Relaxed surfaces of PbTi11N11 (P4/nmm)

Miller indices refer to the conventional cell with roughly a = 4.2 Å, c = 28.4 Å. A slab's termination, or an adsorbate's site, needn't be the most stable one. Unless it was free, the lattice is the bulk crystal's, which may come from another functional.

A (001) slab (22 N, 2 Pb and 22 Ti atoms), relaxed in r2SCAN with the first 35 atoms held:
46
Lattice="4.2088 0 0 0 4.2088 0 0 0 40.0055" pbc="T T F"
N 3.157 1.052 11.446
N 1.052 3.157 11.446
Ti 1.052 1.052 11.514
Ti 3.157 3.157 11.485
N 1.052 1.052 13.535
Ti 3.157 1.052 13.571
Ti 1.052 3.157 13.571
N 3.157 3.157 13.553
Ti 1.052 1.052 15.671
N 3.157 1.052 15.698
N 1.052 3.157 15.698
Ti 3.157 3.157 15.686
N 1.052 1.052 17.796
Ti 3.157 1.052 17.823
Ti 1.052 3.157 17.823
N 3.157 3.157 17.8
Ti 1.052 1.052 19.924
N 3.157 1.052 19.937
N 1.052 3.157 19.937
Ti 3.157 3.157 19.92
N 1.052 1.052 22.051
Ti 3.157 1.052 22.051
Ti 1.052 3.157 22.051
N 3.157 3.157 22.051
Ti 1.052 1.052 24.181
N 3.157 1.052 24.164
N 1.052 3.157 24.164
Ti 3.157 3.157 24.177
N 1.052 1.052 26.301
Ti 3.157 1.052 26.278
Ti 1.052 3.157 26.278
N 3.157 3.157 26.305
Ti 1.052 1.052 28.415
N 3.157 1.052 28.403
N 1.052 3.157 28.403
Pb 1.052 1.052 7.198
Pb 3.157 3.157 8.468
Ti 3.157 3.157 28.434
N 1.052 1.052 30.54
Ti 3.157 1.052 30.514
Ti 1.052 3.157 30.514
N 3.157 3.157 30.542
Ti 1.052 1.052 32.532
Ti 3.157 3.157 32.531
N 3.157 1.052 32.705
N 1.052 3.157 32.705
